Relaxed structures from a DFT study of the etch step (*Ge)GeCl3 + Cl2(g) → *GeCl + GeCl4(g) (Cl2 breaking the last Ge-Ge back bond; once the site has reacted with 2 Cl2) on Ge(100)-(2×1), with one Cl on each dimer atom

They can include metastable forms and reference structures, such as a clean host or a free molecule. Learned potentials proposed many of the starting structures, and made any amorphous part.

A slab (Cl12Ge56H16), relaxed in r2SCAN+rVV10 with the first 32 atoms held:
84
Lattice="11.3135 0 0 0 11.3135 0 0 0 25" pbc="T T F"
H 3.676 0.848 6.005
H 9.331 0.846 6
H 4.809 1.98 6.005
H 10.467 1.982 6
H 0.846 3.674 6
H 6.505 3.676 6.005
H 1.982 4.811 6
H 7.637 4.809 6.005
H 3.674 6.503 6
H 9.333 6.505 6.005
H 4.811 7.639 6
H 10.465 7.637 6.005
H 0.848 9.333 6.005
H 6.503 9.331 6
H 1.98 10.465 6.005
H 7.639 10.467 6
Ge 2.828 0 6.937
Ge 8.485 0 6.937
Ge 0 2.828 6.937
Ge 5.657 2.828 6.937
Ge 2.828 5.657 6.937
Ge 8.485 5.657 6.937
Ge 0 8.485 6.937
Ge 5.657 8.485 6.937
Ge 1.414 1.414 8.351
Ge 7.071 1.414 8.351
Ge 4.243 4.243 8.351
Ge 9.899 4.243 8.351
Ge 1.414 7.071 8.351
Ge 7.071 7.071 8.351
Ge 4.243 9.899 8.351
Ge 9.899 9.899 8.351
Ge 2.818 2.829 9.745
Ge 11.26 5.669 9.745
Ge 11.308 0.02 9.752
Ge 8.508 2.821 9.765
Ge 5.65 5.683 9.76
Ge 2.884 8.457 9.756
Ge 8.46 8.482 9.753
Ge 5.677 11.296 9.788
Ge 4.28 1.468 11.148
Ge 1.315 4.199 11.112
Ge 7.118 4.304 11.118
Ge 1.471 9.92 11.063
Ge 9.89 1.399 11.228
Ge 9.851 7.086 11.17
Ge 7.048 9.811 11.245
Ge 4.286 7.071 11.265
Ge 0.037 8.531 12.417
Ge 5.74 2.92 12.523
Ge 2.705 5.628 12.46
Ge 2.89 11.303 12.482
Ge 8.436 5.678 12.649
Ge 8.491 11.23 12.612
Ge 11.306 2.813 12.679
Ge 5.71 8.425 12.85
Ge 4.033 4.148 13.84
Ge 7.018 1.352 13.911
Ge 1.38 7.114 13.872
Ge 1.474 1.322 13.97
Ge 10.047 9.891 13.966
Ge 9.896 4.319 14.052
Ge 4.219 9.95 14.079
Ge 7.224 7.06 14.37
Ge 3.306 2.288 15.225
Ge 2.315 8.935 15.199
Ge 5.128 0.573 15.28
Ge 8.365 2.825 15.256
Cl 4.191 5.853 15.272
Ge 10.939 6.179 15.268
Ge 9.281 8.065 15.338
Ge 0.623 10.772 15.26
Cl 6.587 3.682 16.229
Cl 9.428 1.824 16.816
Ge 6.528 6.532 16.78
Cl 6.12 8.666 17.016
Cl 2.911 2.957 17.215
Cl 0.427 5.548 17.154
Cl 2.665 8.367 17.236
Cl 9.435 9.069 17.247
Cl 0.693 11.31 17.346
Cl 5.63 0.438 17.363
Cl 8.445 6.001 17.689
Cl 5.212 5.765 18.308

A slab (Cl10Ge55H16), relaxed in r2SCAN+rVV10 with the first 32 atoms held:
81
Lattice="11.3135 0 0 0 11.3135 0 0 0 25" pbc="T T F"
H 3.676 0.848 6.005
H 9.331 0.846 6
H 4.809 1.98 6.005
H 10.467 1.982 6
H 0.846 3.674 6
H 6.505 3.676 6.005
H 1.982 4.811 6
H 7.637 4.809 6.005
H 3.674 6.503 6
H 9.333 6.505 6.005
H 4.811 7.639 6
H 10.465 7.637 6.005
H 0.848 9.333 6.005
H 6.503 9.331 6
H 1.98 10.465 6.005
H 7.639 10.467 6
Ge 2.828 0 6.937
Ge 8.485 0 6.937
Ge 0 2.828 6.937
Ge 5.657 2.828 6.937
Ge 2.828 5.657 6.937
Ge 8.485 5.657 6.937
Ge 0 8.485 6.937
Ge 5.657 8.485 6.937
Ge 1.414 1.414 8.351
Ge 7.071 1.414 8.351
Ge 4.243 4.243 8.351
Ge 9.899 4.243 8.351
Ge 1.414 7.071 8.351
Ge 7.071 7.071 8.351
Ge 4.243 9.899 8.351
Ge 9.899 9.899 8.351
Ge 0.02 5.631 9.723
Ge 8.473 8.5 9.746
Ge 5.662 0.023 9.793
Ge 11.294 0.022 9.762
Ge 2.824 2.829 9.763
Ge 8.498 2.805 9.769
Ge 5.641 5.668 9.753
Ge 2.85 8.458 9.754
Ge 7.071 4.254 11.114
Ge 9.953 7.089 11.059
Ge 1.433 9.907 11.084
Ge 4.279 1.506 11.208
Ge 1.346 4.179 11.184
Ge 4.218 7.023 11.229
Ge 7.075 9.89 11.218
Ge 9.89 1.41 11.257
Ge 8.562 5.647 12.399
Ge 2.84 0.001 12.47
Ge 0.016 8.506 12.468
Ge 2.714 5.599 12.596
Ge 5.643 8.468 12.637
Ge 11.292 2.804 12.749
Ge 5.674 3.001 12.664
Ge 8.476 11.302 12.693
Ge 7.337 7.157 13.827
Ge 1.432 1.246 14.046
Ge 6.999 1.454 14.025
Ge 9.819 4.341 14.045
Ge 1.349 7.091 13.966
Ge 4.212 9.93 13.962
Ge 10.023 9.892 14.022
Ge 3.935 4.15 14.143
Ge 9.091 8.043 15.244
Ge 2.408 8.893 15.202
Ge 5.153 0.447 15.274
Ge 3.28 2.116 15.328
Cl 6.684 5.649 15.26
Ge 10.803 6.207 15.284
Ge 0.634 10.633 15.31
Ge 8.407 2.861 15.426
Cl 3.716 5.528 15.858
Cl 9.963 1.627 16.289
Cl 7.327 3.367 17.225
Cl 3.005 8.446 17.217
Cl 8.349 8.472 17.209
Cl 11.301 5.664 17.299
Cl 5.699 11.206 17.273
Cl 2.749 2.504 17.367
Cl 0.36 10.692 17.451

A slab (Cl10Ge55H16), relaxed in r2SCAN+rVV10 with the first 32 atoms held:
81
Lattice="11.3135 0 0 0 11.3135 0 0 0 25" pbc="T T F"
H 3.676 0.848 6.005
H 9.331 0.846 6
H 4.809 1.98 6.005
H 10.467 1.982 6
H 0.846 3.674 6
H 6.505 3.676 6.005
H 1.982 4.811 6
H 7.637 4.809 6.005
H 3.674 6.503 6
H 9.333 6.505 6.005
H 4.811 7.639 6
H 10.465 7.637 6.005
H 0.848 9.333 6.005
H 6.503 9.331 6
H 1.98 10.465 6.005
H 7.639 10.467 6
Ge 2.828 0 6.937
Ge 8.485 0 6.937
Ge 0 2.828 6.937
Ge 5.657 2.828 6.937
Ge 2.828 5.657 6.937
Ge 8.485 5.657 6.937
Ge 0 8.485 6.937
Ge 5.657 8.485 6.937
Ge 1.414 1.414 8.351
Ge 7.071 1.414 8.351
Ge 4.243 4.243 8.351
Ge 9.899 4.243 8.351
Ge 1.414 7.071 8.351
Ge 7.071 7.071 8.351
Ge 4.243 9.899 8.351
Ge 9.899 9.899 8.351
Ge 2.823 2.836 9.747
Ge 5.655 5.661 9.748
Ge 5.657 0.033 9.767
Ge 11.303 0.009 9.753
Ge 8.512 2.804 9.771
Ge 11.269 5.663 9.769
Ge 2.871 8.446 9.752
Ge 8.474 8.493 9.754
Ge 1.375 4.22 11.148
Ge 7.078 4.247 11.116
Ge 1.436 9.88 11.067
Ge 9.911 1.397 11.244
Ge 4.255 1.475 11.178
Ge 4.282 7.044 11.229
Ge 9.823 7.06 11.197
Ge 7.094 9.936 11.169
Ge 0.032 8.478 12.462
Ge 2.84 11.283 12.464
Ge 5.702 2.919 12.595
Ge 2.781 5.602 12.567
Ge 8.367 5.624 12.637
Ge 5.716 8.533 12.604
Ge 0.043 2.8 12.664
Ge 8.51 11.279 12.689
Ge 1.412 7.082 13.937
Ge 1.447 1.255 14.008
Ge 7.027 1.426 14.006
Ge 4.001 4.072 14.03
Ge 9.911 4.282 13.978
Ge 4.236 9.92 13.959
Ge 10.067 9.866 14.02
Ge 7.233 7.35 14.13
Ge 10.914 6.118 15.242
Ge 2.409 8.905 15.201
Ge 5.171 0.441 15.262
Ge 3.3 2.103 15.276
Ge 8.425 2.918 15.321
Ge 9.269 7.996 15.303
Ge 0.644 10.682 15.297
Cl 4.04 5.38 15.761
Cl 6.01 7.617 15.93
Cl 7.175 4.297 16.416
Cl 9.533 1.763 16.747
Cl 0.131 5.522 17.233
Cl 2.883 8.384 17.229
Cl 2.791 2.568 17.304
Cl 5.736 11.253 17.27
Cl 8.943 8.517 17.356
Cl 0.453 10.947 17.422

A slab (Cl10Ge55H16), relaxed in r2SCAN+rVV10 with the first 32 atoms held:
81
Lattice="11.3135 0 0 0 11.3135 0 0 0 25" pbc="T T F"
H 3.676 0.848 6.005
H 9.331 0.846 6
H 4.809 1.98 6.005
H 10.467 1.982 6
H 0.846 3.674 6
H 6.505 3.676 6.005
H 1.982 4.81 6
H 7.637 4.809 6.005
H 3.674 6.503 6
H 9.333 6.505 6.005
H 4.81 7.639 6
H 10.465 7.637 6.005
H 0.848 9.333 6.005
H 6.503 9.331 6
H 1.98 10.465 6.005
H 7.639 10.467 6
Ge 2.828 0 6.937
Ge 8.485 0 6.937
Ge 0 2.828 6.937
Ge 5.657 2.828 6.937
Ge 2.828 5.657 6.937
Ge 8.485 5.657 6.937
Ge 0 8.485 6.937
Ge 5.657 8.485 6.937
Ge 1.414 1.414 8.351
Ge 7.071 1.414 8.351
Ge 4.243 4.243 8.351
Ge 9.899 4.243 8.351
Ge 1.414 7.071 8.351
Ge 7.071 7.071 8.351
Ge 4.243 9.899 8.351
Ge 9.899 9.899 8.351
Ge 2.814 2.841 9.746
Ge 5.682 11.295 9.723
Ge 11.291 0.02 9.762
Ge 8.508 2.816 9.769
Ge 5.645 5.672 9.752
Ge 11.291 5.651 9.793
Ge 2.855 8.464 9.753
Ge 8.484 8.49 9.762
Ge 4.224 1.361 11.059
Ge 7.058 4.242 11.112
Ge 1.406 9.881 11.082
Ge 1.423 4.239 11.219
Ge 9.807 7.035 11.206
Ge 4.29 7.096 11.228
Ge 7.134 9.969 11.182
Ge 9.903 1.424 11.257
Ge 5.667 2.752 12.4
Ge 11.312 8.473 12.467
Ge 2.807 11.299 12.467
Ge 2.846 5.67 12.638
Ge 5.714 8.601 12.591
Ge 8.509 0.021 12.747
Ge 0.011 2.839 12.694
Ge 8.312 5.64 12.661
Ge 4.16 3.979 13.829
Ge 1.421 1.29 14.021
Ge 6.973 1.493 14.044
Ge 9.857 4.317 14.023
Ge 1.382 7.103 13.96
Ge 10.066 9.88 14.043
Ge 4.222 9.965 13.962
Ge 7.161 7.377 14.137
Ge 3.269 2.223 15.242
Ge 2.422 8.906 15.199
Ge 5.105 0.511 15.281
Cl 5.67 4.626 15.263
Ge 10.865 6.163 15.272
Ge 9.192 8.033 15.325
Ge 0.68 10.677 15.307
Ge 8.452 2.907 15.424
Cl 5.782 7.597 15.851
Cl 9.699 1.356 16.279
Cl 2.837 2.962 17.208
Cl 7.947 3.975 17.228
Cl 2.869 8.307 17.213
Cl 5.649 0.01 17.296
Cl 0.107 5.613 17.269
Cl 8.804 8.569 17.363
Cl 0.618 10.943 17.449

A slab (Cl10Ge55H16), relaxed in r2SCAN+rVV10 with the first 32 atoms held:
81
Lattice="11.3135 0 0 0 11.3135 0 0 0 25" pbc="T T F"
H 3.676 0.848 6.005
H 9.331 0.846 6
H 4.809 1.98 6.005
H 10.467 1.982 6
H 0.846 3.674 6
H 6.505 3.676 6.005
H 1.982 4.81 6
H 7.637 4.809 6.005
H 3.674 6.503 6
H 9.333 6.505 6.005
H 4.81 7.639 6
H 10.465 7.637 6.005
H 0.848 9.333 6.005
H 6.503 9.331 6
H 1.98 10.465 6.005
H 7.639 10.467 6
Ge 2.828 0 6.937
Ge 8.485 0 6.937
Ge 0 2.828 6.937
Ge 5.657 2.828 6.937
Ge 2.828 5.657 6.937
Ge 8.485 5.657 6.937
Ge 0 8.485 6.937
Ge 5.657 8.485 6.937
Ge 1.414 1.414 8.351
Ge 7.071 1.414 8.351
Ge 4.243 4.243 8.351
Ge 9.899 4.243 8.351
Ge 1.414 7.071 8.351
Ge 7.071 7.071 8.351
Ge 4.243 9.899 8.351
Ge 9.899 9.899 8.351
Ge 5.653 5.66 9.748
Ge 8.476 8.491 9.749
Ge 5.652 0.042 9.769
Ge 11.304 0.01 9.753
Ge 2.821 2.839 9.752
Ge 8.511 2.802 9.77
Ge 11.276 5.658 9.768
Ge 2.869 8.443 9.752
Ge 7.07 4.239 11.115
Ge 1.435 9.879 11.065
Ge 9.915 1.402 11.243
Ge 4.254 1.489 11.191
Ge 1.375 4.22 11.162
Ge 4.273 7.035 11.229
Ge 9.833 7.059 11.183
Ge 7.092 9.937 11.153
Ge 0.032 8.475 12.46
Ge 2.837 11.283 12.46
Ge 5.693 2.941 12.624
Ge 2.78 5.598 12.591
Ge 8.386 5.615 12.606
Ge 5.713 8.531 12.577
Ge 0.036 2.803 12.682
Ge 8.512 11.273 12.668
Ge 1.398 7.079 13.95
Ge 4.233 9.907 13.94
Ge 1.446 1.249 14.015
Ge 7.031 1.41 13.983
Ge 9.892 4.286 13.999
Ge 10.062 9.868 14.006
Ge 3.971 4.076 14.101
Ge 7.241 7.322 14.057
Ge 5.19 0.411 15.244
Ge 2.409 8.906 15.198
Ge 3.312 2.058 15.294
Ge 8.398 2.899 15.321
Ge 10.884 6.138 15.255
Ge 9.229 8.013 15.281
Ge 0.634 10.673 15.293
Cl 5.952 7.365 15.81
Cl 3.772 5.323 15.887
Cl 7.041 4.189 16.399
Cl 9.536 1.786 16.756
Cl 2.915 8.42 17.227
Cl 5.778 11.201 17.239
Cl 2.794 2.424 17.34
Cl 0.081 5.564 17.259
Cl 8.8 8.534 17.314
Cl 0.386 10.887 17.418

A slab (Cl12Ge56H16), relaxed in r2SCAN+rVV10 with the first 32 atoms held:
84
Lattice="11.3135 0 0 0 11.3135 0 0 0 30" pbc="T T F"
H 3.676 0.848 6.005
H 9.331 0.846 6
H 4.809 1.98 6.005
H 10.467 1.982 6
H 0.846 3.674 6
H 6.505 3.676 6.005
H 1.982 4.811 6
H 7.637 4.809 6.005
H 3.674 6.503 6
H 9.333 6.505 6.005
H 4.811 7.639 6
H 10.465 7.637 6.005
H 0.848 9.333 6.005
H 6.503 9.331 6
H 1.98 10.465 6.005
H 7.639 10.467 6
Ge 2.828 0 6.937
Ge 8.485 0 6.937
Ge 0 2.828 6.937
Ge 5.657 2.828 6.937
Ge 2.828 5.657 6.937
Ge 8.485 5.657 6.937
Ge 0 8.485 6.937
Ge 5.657 8.485 6.937
Ge 1.414 1.414 8.351
Ge 7.071 1.414 8.351
Ge 4.243 4.243 8.351
Ge 9.899 4.243 8.351
Ge 1.414 7.071 8.351
Ge 7.071 7.071 8.351
Ge 4.243 9.899 8.351
Ge 9.899 9.899 8.351
Ge 2.818 2.829 9.745
Ge 11.26 5.669 9.745
Ge 11.308 0.02 9.752
Ge 8.508 2.821 9.765
Ge 5.65 5.683 9.76
Ge 2.883 8.457 9.756
Ge 8.46 8.482 9.753
Ge 5.677 11.296 9.788
Ge 4.28 1.468 11.148
Ge 1.315 4.199 11.112
Ge 7.118 4.304 11.118
Ge 1.471 9.92 11.063
Ge 9.89 1.399 11.228
Ge 9.851 7.086 11.17
Ge 7.048 9.811 11.245
Ge 4.286 7.071 11.265
Ge 0.037 8.531 12.418
Ge 5.74 2.92 12.523
Ge 2.705 5.628 12.46
Ge 2.89 11.303 12.482
Ge 8.436 5.678 12.649
Ge 8.491 11.23 12.613
Ge 11.306 2.813 12.679
Ge 5.71 8.425 12.851
Ge 4.033 4.148 13.84
Ge 7.018 1.352 13.911
Ge 1.38 7.114 13.872
Ge 1.474 1.322 13.97
Ge 10.047 9.891 13.966
Ge 9.896 4.319 14.052
Ge 4.219 9.95 14.079
Ge 7.224 7.06 14.371
Ge 3.306 2.288 15.225
Ge 2.315 8.935 15.199
Ge 5.128 0.573 15.28
Ge 8.365 2.825 15.256
Cl 4.191 5.853 15.272
Ge 10.939 6.179 15.268
Ge 9.281 8.065 15.338
Ge 0.623 10.772 15.261
Cl 6.587 3.682 16.229
Cl 9.428 1.824 16.817
Ge 6.528 6.532 16.78
Cl 6.12 8.666 17.016
Cl 2.911 2.957 17.215
Cl 0.427 5.548 17.154
Cl 2.665 8.367 17.236
Cl 9.434 9.069 17.247
Cl 0.693 11.31 17.346
Cl 5.63 0.438 17.363
Cl 8.444 6.001 17.689
Cl 5.212 5.765 18.308

A slab (Cl14Ge56H16), relaxed in r2SCAN+rVV10 with the first 32 atoms held:
86
Lattice="11.3135 0 0 0 11.3135 0 0 0 30" pbc="T T F"
H 3.676 0.848 6.005
H 9.331 0.846 6
H 4.809 1.98 6.005
H 10.467 1.982 6
H 0.846 3.674 6
H 6.505 3.676 6.005
H 1.982 4.811 6
H 7.637 4.809 6.005
H 3.674 6.503 6
H 9.333 6.505 6.005
H 4.811 7.639 6
H 10.465 7.637 6.005
H 0.848 9.333 6.005
H 6.503 9.331 6
H 1.98 10.465 6.005
H 7.639 10.467 6
Ge 2.828 0 6.937
Ge 8.485 0 6.937
Ge 0 2.828 6.937
Ge 5.657 2.828 6.937
Ge 2.828 5.657 6.937
Ge 8.485 5.657 6.937
Ge 0 8.485 6.937
Ge 5.657 8.485 6.937
Ge 1.414 1.414 8.351
Ge 7.071 1.414 8.351
Ge 4.243 4.243 8.351
Ge 9.899 4.243 8.351
Ge 1.414 7.071 8.351
Ge 7.071 7.071 8.351
Ge 4.243 9.899 8.351
Ge 9.899 9.899 8.351
Ge 2.817 2.83 9.745
Ge 11.26 5.668 9.744
Ge 11.308 0.02 9.752
Ge 8.509 2.821 9.764
Ge 5.65 5.683 9.76
Ge 2.883 8.457 9.756
Ge 8.46 8.483 9.753
Ge 5.676 11.296 9.788
Ge 4.279 1.468 11.148
Ge 1.314 4.199 11.113
Ge 7.119 4.303 11.117
Ge 1.472 9.92 11.062
Ge 9.889 1.4 11.229
Ge 9.853 7.086 11.168
Ge 7.047 9.812 11.245
Ge 4.285 7.071 11.263
Ge 0.038 8.531 12.416
Ge 5.741 2.92 12.523
Ge 2.703 5.629 12.46
Ge 2.889 11.303 12.482
Ge 8.439 5.675 12.644
Ge 8.49 11.231 12.613
Ge 11.304 2.813 12.68
Ge 5.708 8.425 12.848
Ge 4.03 4.145 13.839
Ge 7.016 1.354 13.914
Ge 1.378 7.114 13.874
Ge 1.472 1.321 13.972
Ge 10.047 9.891 13.963
Ge 9.895 4.32 14.054
Ge 4.218 9.95 14.079
Ge 7.23 7.06 14.358
Ge 3.304 2.287 15.227
Ge 2.314 8.936 15.2
Ge 5.127 0.573 15.283
Ge 8.366 2.826 15.259
Cl 4.19 5.851 15.271
Ge 10.936 6.182 15.271
Ge 9.278 8.069 15.337
Ge 0.621 10.771 15.262
Cl 6.588 3.681 16.24
Cl 9.429 1.822 16.816
Ge 6.527 6.511 16.763
Cl 6.094 8.664 16.951
Cl 2.909 2.957 17.216
Cl 0.421 5.551 17.157
Cl 2.66 8.367 17.237
Cl 9.401 9.084 17.241
Cl 0.687 11.304 17.348
Cl 5.632 0.429 17.364
Cl 8.44 6.02 17.693
Cl 5.21 5.784 18.306
Cl 6.755 9.126 19.892
Cl 7.238 9.398 21.815

A slab (Cl14Ge56H16), relaxed in r2SCAN+rVV10 with the first 32 atoms held:
86
Lattice="11.3135 0 0 0 11.3135 0 0 0 30" pbc="T T F"
H 3.676 0.848 6.005
H 9.331 0.846 6
H 4.809 1.98 6.005
H 10.467 1.982 6
H 0.846 3.674 6
H 6.505 3.676 6.005
H 1.982 4.811 6
H 7.637 4.809 6.005
H 3.674 6.503 6
H 9.333 6.505 6.005
H 4.811 7.639 6
H 10.465 7.637 6.005
H 0.848 9.333 6.005
H 6.503 9.331 6
H 1.98 10.465 6.005
H 7.639 10.467 6
Ge 2.828 0 6.937
Ge 8.485 0 6.937
Ge 0 2.828 6.937
Ge 5.657 2.828 6.937
Ge 2.828 5.657 6.937
Ge 8.485 5.657 6.937
Ge 0 8.485 6.937
Ge 5.657 8.485 6.937
Ge 1.414 1.414 8.351
Ge 7.071 1.414 8.351
Ge 4.243 4.243 8.351
Ge 9.899 4.243 8.351
Ge 1.414 7.071 8.351
Ge 7.071 7.071 8.351
Ge 4.243 9.899 8.351
Ge 9.899 9.899 8.351
Ge 2.817 2.829 9.745
Ge 11.26 5.668 9.744
Ge 11.308 0.02 9.753
Ge 8.509 2.821 9.765
Ge 5.65 5.683 9.76
Ge 2.883 8.457 9.756
Ge 8.46 8.483 9.753
Ge 5.677 11.296 9.788
Ge 4.28 1.468 11.148
Ge 1.314 4.199 11.112
Ge 7.118 4.303 11.118
Ge 1.471 9.92 11.063
Ge 9.889 1.4 11.229
Ge 9.852 7.085 11.169
Ge 7.047 9.811 11.245
Ge 4.285 7.071 11.264
Ge 0.037 8.53 12.417
Ge 5.74 2.919 12.524
Ge 2.704 5.628 12.46
Ge 2.89 11.302 12.483
Ge 8.437 5.676 12.646
Ge 8.49 11.23 12.613
Ge 11.305 2.813 12.68
Ge 5.709 8.425 12.849
Ge 4.032 4.148 13.841
Ge 7.017 1.353 13.914
Ge 1.378 7.113 13.873
Ge 1.474 1.323 13.971
Ge 10.048 9.891 13.964
Ge 9.895 4.319 14.053
Ge 4.218 9.949 14.081
Ge 7.225 7.058 14.364
Ge 3.305 2.289 15.227
Ge 2.313 8.935 15.201
Ge 5.127 0.574 15.282
Ge 8.364 2.828 15.259
Cl 4.191 5.854 15.271
Ge 10.937 6.18 15.269
Ge 9.278 8.066 15.334
Ge 0.622 10.772 15.26
Cl 6.583 3.684 16.229
Cl 9.423 1.83 16.824
Ge 6.53 6.532 16.773
Cl 6.1 8.675 16.96
Cl 2.91 2.958 17.217
Cl 0.425 5.549 17.156
Cl 2.656 8.367 17.239
Cl 9.413 9.07 17.244
Cl 0.685 11.308 17.346
Cl 5.629 0.443 17.367
Cl 8.446 6 17.682
Cl 5.213 5.779 18.305
Cl 7.176 8.369 20.23
Cl 7.705 6.892 21.457

A slab (Cl14Ge56H16), relaxed in r2SCAN+rVV10 with the first 32 atoms held:
86
Lattice="11.3135 0 0 0 11.3135 0 0 0 30" pbc="T T F"
H 3.676 0.848 6.005
H 9.331 0.846 6
H 4.809 1.98 6.005
H 10.467 1.982 6
H 0.846 3.674 6
H 6.505 3.676 6.005
H 1.982 4.811 6
H 7.637 4.809 6.005
H 3.674 6.503 6
H 9.333 6.505 6.005
H 4.811 7.639 6
H 10.465 7.637 6.005
H 0.848 9.333 6.005
H 6.503 9.331 6
H 1.98 10.465 6.005
H 7.639 10.467 6
Ge 2.828 0 6.937
Ge 8.485 0 6.937
Ge 0 2.828 6.937
Ge 5.657 2.828 6.937
Ge 2.828 5.657 6.937
Ge 8.485 5.657 6.937
Ge 0 8.485 6.937
Ge 5.657 8.485 6.937
Ge 1.414 1.414 8.351
Ge 7.071 1.414 8.351
Ge 4.243 4.243 8.351
Ge 9.899 4.243 8.351
Ge 1.414 7.071 8.351
Ge 7.071 7.071 8.351
Ge 4.243 9.899 8.351
Ge 9.899 9.899 8.351
Ge 11.301 5.651 9.736
Ge 8.468 8.502 9.75
Ge 5.671 0.006 9.793
Ge 11.303 0.013 9.752
Ge 2.823 2.832 9.751
Ge 8.504 2.805 9.763
Ge 5.641 5.672 9.757
Ge 2.862 8.454 9.763
Ge 7.127 4.293 11.102
Ge 9.898 7.081 11.103
Ge 1.436 9.909 11.087
Ge 9.891 1.388 11.237
Ge 4.273 1.492 11.18
Ge 1.36 4.206 11.156
Ge 7.04 9.845 11.236
Ge 4.274 7.073 11.253
Ge 8.437 5.753 12.522
Ge 11.31 8.515 12.459
Ge 2.855 11.307 12.479
Ge 5.707 2.988 12.576
Ge 2.737 5.628 12.555
Ge 0.022 2.767 12.684
Ge 8.506 11.233 12.663
Ge 5.786 8.355 12.762
Ge 6.96 1.38 13.938
Ge 9.925 4.396 13.918
Ge 1.351 7.102 13.925
Ge 4.235 9.881 13.934
Ge 4.015 4.157 14.024
Ge 1.421 1.234 14.052
Ge 9.927 9.762 14.072
Ge 6.92 6.667 14.252
Ge 8.501 2.829 15.132
Ge 8.881 7.854 15.211
Ge 2.385 8.91 15.183
Ge 5.11 0.436 15.25
Ge 3.287 2.178 15.287
Ge 10.826 6.228 15.263
Ge 0.557 10.62 15.301
Cl 4.169 5.633 15.659
Cl 9.609 1.831 16.662
Cl 6.571 3.609 16.697
Cl 0.294 5.613 17.186
Cl 2.969 8.441 17.213
Cl 2.895 2.685 17.346
Cl 8.561 8.433 17.294
Cl 5.746 11.288 17.262
Cl 0.39 10.906 17.441
Ge 6.796 4.515 18.707
Cl 5.655 6.269 18.707
Cl 8.851 4.853 18.905
Cl 6.057 3.075 20.045
Cl 8.226 7.904 20.89
Cl 7.44 6.437 21.982

A slab (Cl14Ge56H16), relaxed in r2SCAN+rVV10 with the first 32 atoms held:
86
Lattice="11.3135 0 0 0 11.3135 0 0 0 30" pbc="T T F"
H 3.676 0.848 6.005
H 9.331 0.846 6
H 4.809 1.98 6.005
H 10.467 1.982 6
H 0.846 3.674 6
H 6.505 3.676 6.005
H 1.982 4.811 6
H 7.637 4.809 6.005
H 3.674 6.503 6
H 9.333 6.505 6.005
H 4.811 7.639 6
H 10.465 7.637 6.005
H 0.848 9.333 6.005
H 6.503 9.331 6
H 1.98 10.465 6.005
H 7.639 10.467 6
Ge 2.828 0 6.937
Ge 8.485 0 6.937
Ge 0 2.828 6.937
Ge 5.657 2.828 6.937
Ge 2.828 5.657 6.937
Ge 8.485 5.657 6.937
Ge 0 8.485 6.937
Ge 5.657 8.485 6.937
Ge 1.414 1.414 8.351
Ge 7.071 1.414 8.351
Ge 4.243 4.243 8.351
Ge 9.899 4.243 8.351
Ge 1.414 7.071 8.351
Ge 7.071 7.071 8.351
Ge 4.243 9.899 8.351
Ge 9.899 9.899 8.351
Ge 11.29 0.023 9.75
Ge 2.818 2.843 9.757
Ge 8.516 2.798 9.762
Ge 0.001 5.642 9.765
Ge 5.645 5.669 9.751
Ge 2.84 8.473 9.752
Ge 8.471 8.495 9.758
Ge 5.672 11.311 9.765
Ge 4.25 1.437 11.134
Ge 7.079 4.237 11.09
Ge 9.876 7.063 11.136
Ge 1.402 9.908 11.084
Ge 1.383 4.205 11.219
Ge 4.246 7.066 11.211
Ge 7.108 9.929 11.22
Ge 9.911 1.404 11.255
Ge 2.806 0.012 12.462
Ge 5.742 2.817 12.524
Ge 8.498 5.572 12.529
Ge 11.301 8.505 12.468
Ge 2.776 5.667 12.617
Ge 5.646 8.534 12.616
Ge 8.494 0.017 12.726
Ge 11.297 2.822 12.728
Ge 4.21 4.141 13.905
Ge 7.172 7.102 13.909
Ge 4.197 9.98 13.946
Ge 1.481 1.348 14.048
Ge 1.335 7.116 13.955
Ge 7.096 1.521 14.115
Ge 9.795 4.219 14.123
Ge 9.964 9.832 14.051
Cl 5.526 5.775 15.069
Ge 2.389 8.929 15.178
Ge 5.188 0.477 15.259
Ge 3.392 2.259 15.338
Ge 10.838 6.128 15.272
Ge 9.052 7.923 15.345
Ge 0.613 10.7 15.304
Ge 8.167 3.143 15.765
Cl 9.507 1.829 16.834
Cl 6.197 2.928 16.913
Cl 8.333 5.13 16.892
Cl 3.01 8.318 17.141
Cl 0.379 5.738 17.207
Cl 5.592 10.905 17.176
Cl 2.732 2.792 17.306
Cl 8.517 8.576 17.314
Cl 0.4 10.912 17.435
Cl 4.806 5.595 18.864
Cl 5.651 8.776 19.908
Ge 5.828 6.712 20.345
Cl 7.87 6.171 20.377
Cl 4.96 6.319 22.232
